Relaxed structures from a DFT study of CH3C(CH)CH3 adsorbed on Si-terminated hexagonal MoSi2(10-11)

They can include metastable forms and reference structures, such as a clean host or a free molecule. Learned potentials proposed many of the starting structures, and made any amorphous part.

A slab (C4H7Mo18Si42), relaxed in rev-vdW-DF2 with the first 27 atoms held:
71
Lattice="10.3614 0 0 -1.1248 10.3002 0 0 0 25" pbc="T T F"
Si 4.466 0.665 6
Si 9.451 2.389 6.018
Si 7.545 4.098 6
Si 2.169 5.822 6.018
Si 0.262 7.532 6
Si 5.248 9.255 6.018
Si 1.502 1.751 6.596
Si 4.58 5.184 6.596
Si 7.659 8.617 6.596
Si 7.383 1.099 7.139
Mo 5.476 2.832 7.148
Si 0.1 4.532 7.139
Mo 8.555 6.265 7.148
Si 3.179 7.965 7.139
Mo 1.273 9.699 7.148
Mo 9.818 0.487 7.717
Mo 2.536 3.92 7.717
Mo 5.614 7.354 7.717
Si 3.408 1.566 8.296
Mo 8.417 3.292 8.287
Si 6.487 4.999 8.296
Mo 1.134 6.726 8.287
Si -0.796 8.433 8.296
Mo 4.213 10.159 8.287
Si 0.491 2.657 8.839
Si 3.57 6.09 8.839
Si 6.649 9.524 8.839
Si 1.387 0.368 9.372
Si 6.365 2.108 9.424
Si 4.469 3.808 9.367
Si 9.435 5.546 9.439
Si 7.531 7.237 9.364
Si 2.15 8.971 9.421
Si 8.769 1.471 10.077
Si 1.488 4.913 10.081
Si 4.565 8.351 10.076
Mo 2.339 2.557 10.47
Mo 5.428 5.994 10.476
Mo 8.5 9.404 10.508
Si 4.277 0.847 10.579
Si 7.356 4.284 10.581
Si 0.064 7.656 10.664
Mo 2.52 7.079 11.132
Mo 6.704 0.213 11.172
Mo 9.785 3.618 11.171
Mo 5.25 3.065 11.605
Mo 8.3 6.486 11.633
Mo 1.058 9.933 11.608
Si 0.306 1.284 11.83
Si 3.376 4.729 11.842
Si 6.444 8.158 11.842
Si 7.664 2.444 12.225
Si 3.465 9.277 12.212
Si 0.38 5.749 12.369
Si 8.706 0.042 12.823
Si 3.244 1.733 12.819
Si 1.513 3.42 12.81
Si 6.261 5.159 12.839
Si 4.562 6.884 12.823
Si -0.892 8.86 12.91
C 9.167 7.171 13.662
C 0.006 6.35 14.171
H 8.329 7.188 14.376
H 1.468 7.973 14.364
H 9.118 4.571 14.488
C 1.079 7.118 14.935
C -0.5 5.182 15.023
H 1.926 6.458 15.187
H 0.329 4.527 15.336
H 9.382 5.581 15.936
H 0.658 7.506 15.88

A slab (C4H7Mo18Si42), relaxed in rev-vdW-DF2 with the first 27 atoms held:
71
Lattice="10.3614 0 0 -1.1248 10.3002 0 0 0 25" pbc="T T F"
Si 4.466 0.665 6
Si 9.451 2.389 6.018
Si 7.545 4.098 6
Si 2.169 5.822 6.018
Si 0.262 7.532 6
Si 5.248 9.255 6.018
Si 1.502 1.751 6.596
Si 4.58 5.184 6.596
Si 7.659 8.617 6.596
Si 7.383 1.099 7.139
Mo 5.476 2.832 7.148
Si 0.1 4.532 7.139
Mo 8.555 6.265 7.148
Si 3.179 7.965 7.139
Mo 1.273 9.699 7.148
Mo 9.818 0.487 7.717
Mo 2.536 3.92 7.717
Mo 5.614 7.354 7.717
Si 3.408 1.566 8.296
Mo 8.417 3.292 8.287
Si 6.487 4.999 8.296
Mo 1.134 6.726 8.287
Si -0.796 8.433 8.296
Mo 4.213 10.159 8.287
Si 0.491 2.657 8.839
Si 3.57 6.09 8.839
Si 6.649 9.524 8.839
Si 1.389 0.371 9.37
Si 6.372 2.111 9.42
Si 4.474 3.805 9.372
Si 9.437 5.54 9.44
Si 7.554 7.234 9.394
Si 2.155 8.97 9.422
Si 8.773 1.476 10.072
Si 1.478 4.907 10.057
Si 4.552 8.343 10.068
Mo 2.346 2.558 10.48
Mo 5.445 5.99 10.501
Mo 8.501 9.421 10.478
Si 4.268 0.825 10.572
Si 7.349 4.279 10.618
Si 0.06 7.7 10.598
Mo 9.79 3.609 11.15
Mo 2.496 7.053 11.142
Mo 6.698 0.2 11.164
Mo 5.245 3.037 11.612
Mo 1.064 9.921 11.605
Mo 8.367 6.518 11.695
Si 0.33 1.282 11.833
Si 3.321 4.686 11.829
Si 6.445 8.159 11.778
Si 7.664 2.371 12.202
Si 0.423 5.81 12.209
Si 3.454 9.276 12.239
Si 8.764 0.03 12.812
Si 3.216 1.722 12.821
Si 4.458 6.934 12.809
Si 9.413 8.673 12.811
Si 1.472 3.439 12.855
Si 5.855 5.054 12.943
H 8.159 4.522 13.696
C 7.526 5.422 13.733
C 7.971 6.363 14.649
H 6.245 7.695 14.655
H -0.504 5.314 14.934
C 7.148 7.468 15.233
C 9.254 6.108 15.394
H 7.732 8.393 15.355
H -0.498 7.021 15.481
H 6.837 7.148 16.245
H 9.005 5.795 16.424

A slab (C4H7Mo18Si42), relaxed in rev-vdW-DF2 with the first 27 atoms held:
71
Lattice="10.3614 0 0 -1.1248 10.3002 0 0 0 25" pbc="T T F"
Si 4.466 0.665 6
Si 9.451 2.389 6.018
Si 7.545 4.098 6
Si 2.169 5.822 6.018
Si 0.262 7.532 6
Si 5.248 9.255 6.018
Si 1.502 1.751 6.596
Si 4.58 5.184 6.596
Si 7.659 8.617 6.596
Si 7.383 1.099 7.139
Mo 5.476 2.832 7.148
Si 0.1 4.532 7.139
Mo 8.555 6.265 7.148
Si 3.179 7.965 7.139
Mo 1.273 9.699 7.148
Mo 9.818 0.487 7.717
Mo 2.536 3.92 7.717
Mo 5.614 7.354 7.717
Si 3.408 1.566 8.296
Mo 8.417 3.292 8.287
Si 6.487 4.999 8.296
Mo 1.134 6.726 8.287
Si -0.796 8.433 8.296
Mo 4.213 10.159 8.287
Si 0.491 2.657 8.839
Si 3.57 6.09 8.839
Si 6.649 9.524 8.839
Si 1.386 0.379 9.377
Si 6.363 2.088 9.442
Si 4.471 3.797 9.355
Si 9.438 5.545 9.407
Si 7.546 7.24 9.37
Si 2.16 8.989 9.434
Si 1.488 4.92 10.061
Si 4.561 8.348 10.074
Si 8.774 1.501 10.195
Mo 2.34 2.566 10.481
Mo 5.426 5.977 10.468
Mo 8.497 9.43 10.476
Si 4.278 0.848 10.59
Si 7.354 4.217 10.626
Si 0.072 7.71 10.563
Mo 9.816 3.693 11.097
Mo 6.725 0.161 11.213
Mo 2.504 7.082 11.161
Mo 5.22 3.065 11.582
Mo 8.345 6.46 11.595
Mo 1.027 9.936 11.616
Si 3.404 4.746 11.79
Si 6.42 8.055 11.823
Si 0.306 1.351 11.997
Si 0.409 5.849 12.196
Si 3.451 9.296 12.236
Si 7.502 2.391 12.39
Si 3.219 1.736 12.843
Si 1.547 3.533 12.803
Si 6.261 5.139 12.813
Si 4.532 6.86 12.849
Si 9.431 8.509 12.782
Si 7.572 10.084 12.793
C 9.562 1.239 13.659
C 8.46 2.231 14.08
H 9.581 4.128 14.12
H 10.23 0.938 14.484
H 7.047 0.623 14.674
C 8.957 3.504 14.768
C 7.508 1.537 15.083
H 8.11 4.121 15.106
H 6.696 2.219 15.378
H 9.553 3.23 15.657
H 8.071 1.256 15.99

A slab (C4H7Mo18Si42), relaxed in rev-vdW-DF2 with the first 27 atoms held:
71
Lattice="10.3614 0 0 -1.1248 10.3002 0 0 0 25" pbc="T T F"
Si 4.466 0.665 6
Si 9.451 2.389 6.018
Si 7.545 4.098 6
Si 2.169 5.822 6.018
Si 0.262 7.532 6
Si 5.248 9.255 6.018
Si 1.502 1.751 6.596
Si 4.58 5.184 6.596
Si 7.659 8.617 6.596
Si 7.383 1.099 7.139
Mo 5.476 2.832 7.148
Si 0.1 4.532 7.139
Mo 8.555 6.265 7.148
Si 3.179 7.965 7.139
Mo 1.273 9.699 7.148
Mo 9.818 0.487 7.717
Mo 2.536 3.92 7.717
Mo 5.614 7.354 7.717
Si 3.408 1.566 8.296
Mo 8.417 3.292 8.287
Si 6.487 4.999 8.296
Mo 1.134 6.726 8.287
Si -0.796 8.433 8.296
Mo 4.213 10.159 8.287
Si 0.491 2.657 8.839
Si 3.57 6.09 8.839
Si 6.649 9.524 8.839
Si 1.385 0.374 9.374
Si 6.359 2.085 9.425
Si 4.468 3.808 9.387
Si 9.456 5.541 9.425
Si 7.546 7.235 9.375
Si 2.159 8.98 9.42
Si 8.774 1.473 10.079
Si 1.492 4.905 10.071
Si 4.557 8.344 10.062
Mo 2.34 2.552 10.48
Si 7.379 4.24 10.506
Mo 8.502 9.421 10.479
Si 4.279 0.831 10.586
Mo 5.411 5.984 10.559
Si 0.07 7.705 10.576
Mo 6.707 0.183 11.183
Mo 9.791 3.619 11.181
Mo 2.479 7.067 11.156
Mo 5.266 3.032 11.624
Mo 8.359 6.473 11.612
Mo 1.059 9.915 11.605
Si 0.318 1.272 11.831
Si 3.363 4.692 11.828
Si 6.485 8.137 11.793
Si 7.685 2.38 12.227
Si 0.394 5.835 12.21
Si 3.437 9.264 12.24
Si 6.586 4.949 12.721
Si 3.216 1.718 12.819
Si 1.512 3.442 12.843
Si 4.458 7.009 12.773
Si 9.404 8.593 12.823
Si 7.664 10.298 12.839
H 2.174 6.557 14.491
C 4.858 6.676 14.56
H 5.924 6.798 14.797
C 2.548 6.258 15.479
C 4.032 6.41 15.601
H 2.255 5.207 15.65
H 2.033 6.859 16.247
C 4.579 6.243 16.989
H 5.671 6.338 17.019
H 4.3 5.254 17.392
H 4.138 6.989 17.672

A slab (C4H7Mo18Si42), relaxed in rev-vdW-DF2 with the first 27 atoms held:
71
Lattice="10.3614 0 0 -1.1248 10.3002 0 0 0 25" pbc="T T F"
Si 4.466 0.665 6
Si 9.451 2.389 6.018
Si 7.545 4.098 6
Si 2.169 5.822 6.018
Si 0.262 7.532 6
Si 5.248 9.255 6.018
Si 1.502 1.751 6.596
Si 4.58 5.184 6.596
Si 7.659 8.617 6.596
Si 7.383 1.099 7.139
Mo 5.476 2.832 7.148
Si 0.1 4.532 7.139
Mo 8.555 6.265 7.148
Si 3.179 7.965 7.139
Mo 1.273 9.699 7.148
Mo 9.818 0.487 7.717
Mo 2.536 3.92 7.717
Mo 5.614 7.354 7.717
Si 3.408 1.566 8.296
Mo 8.417 3.292 8.287
Si 6.487 4.999 8.296
Mo 1.134 6.726 8.287
Si -0.796 8.433 8.296
Mo 4.213 10.159 8.287
Si 0.491 2.657 8.839
Si 3.57 6.09 8.839
Si 6.649 9.524 8.839
Si 1.389 0.372 9.369
Si 6.372 2.108 9.415
Si 4.473 3.805 9.371
Si 9.437 5.539 9.437
Si 7.555 7.238 9.383
Si 2.154 8.968 9.423
Si 8.772 1.476 10.074
Si 1.478 4.909 10.06
Si 4.553 8.34 10.069
Mo 2.341 2.557 10.482
Mo 5.453 5.987 10.514
Mo 8.5 9.422 10.477
Si 4.263 0.822 10.567
Si 7.35 4.278 10.61
Si 0.06 7.699 10.593
Mo 6.693 0.204 11.165
Mo 9.787 3.608 11.162
Mo 2.498 7.053 11.15
Mo 5.237 3.026 11.603
Mo 1.058 9.921 11.604
Mo 8.371 6.517 11.652
Si 0.319 1.275 11.833
Si 3.326 4.693 11.831
Si 6.437 8.162 11.783
Si 7.661 2.386 12.191
Si 0.416 5.813 12.212
Si 3.448 9.278 12.236
Si 8.742 0.009 12.825
Si 3.217 1.712 12.818
Si 4.483 6.939 12.834
Si 9.409 8.672 12.814
Si 1.478 3.435 12.856
Si 5.837 5.006 12.953
H 7.685 6.646 13.725
C 7.403 5.558 13.832
C 8.066 4.935 14.848
H 6.703 3.243 15.002
H 9.488 6.553 15.12
H 8.431 2.859 15.241
H -0.193 4.911 15.26
C 7.646 3.617 15.422
C 9.283 5.536 15.48
H 7.541 3.695 16.517
H 9.183 5.553 16.578
